Relaxed point defects in Ni17Ti6Ge7 (I4mm)

Each is one defect in a periodic cell, named by the atoms that it adds and removes. Nearby atoms may have rearranged, and its site needn't be the most stable one. Unless it was free, the lattice is the bulk crystal's, which may come from another functional.

One Ni vacancy (Ge14Ni33Ti12), relaxed in r2SCAN:
59
Lattice="4.0035 -4.0035 -5.7265 -4.0035 4.0035 -5.7265 8.0069 8.0069 -11.4529" pbc="T T T"
Ni 8.02 6.127 -18.58
Ni 6.127 8.02 -18.58
Ti 5.674 5.674 -17.284
Ge 8.002 4.033 -17.177
Ge 4.033 8.002 -17.177
Ni 4.003 4.003 -16.614
Ni 8 6.119 -15.846
Ni 6.119 8 -15.846
Ni 6.575 4.01 -15.313
Ni 9.356 4.01 -15.306
Ni 4.01 6.575 -15.313
Ni 4.01 9.356 -15.306
Ti 4.003 4.003 -14.332
Ge 6.035 6.035 -14.325
Ni 8.014 2.707 -13.393
Ni 8.019 5.359 -13.353
Ni 2.707 8.014 -13.393
Ni 5.359 8.019 -13.353
Ni 3.981 2.063 -12.773
Ni 2.063 3.981 -12.773
Ni 5.944 4.026 -12.773
Ni 4.026 5.944 -12.773
Ti 1.601 1.601 -11.462
Ti 6.342 1.665 -11.526
Ti 1.665 6.342 -11.526
Ti 6.406 6.406 -11.462
Ge 4.003 4.003 -11.446
Ni 4.009 2.099 -10.11
Ni 2.099 4.009 -10.11
Ni 5.908 3.998 -10.11
Ni 3.998 5.908 -10.11
Ni 2.654 -0.006 -9.58
Ni 5.436 -0.006 -9.587
Ni -0.006 2.654 -9.58
Ni -0.006 5.436 -9.587
Ti 0 0 -9.169
Ge 2.005 2.005 -8.628
Ge 5.984 2.023 -8.601
Ge 2.023 5.984 -8.601
Ge 6.002 6.002 -8.628
Ti 4.003 4.003 -8.058
Ni 3.996 1.296 -7.667
Ni 1.296 3.996 -7.667
Ni 3.991 -1.355 -7.627
Ni -1.355 3.991 -7.627
Ni 1.88 -0.013 -7.127
Ni -0.013 1.88 -7.127
Ti 2.385 -2.385 -5.764
Ti 2.333 2.333 -5.831
Ti -2.385 2.385 -5.764
Ge 0 0 -5.75
Ge 3.974 0.004 -5.724
Ge 0.004 3.974 -5.724
Ni 1.888 0.007 -4.393
Ni 0.007 1.888 -4.393
Ge 1.992 -1.992 -2.903
Ge -1.992 1.992 -2.903
Ge 1.972 1.972 -2.872
Ti 0 0 -2.326
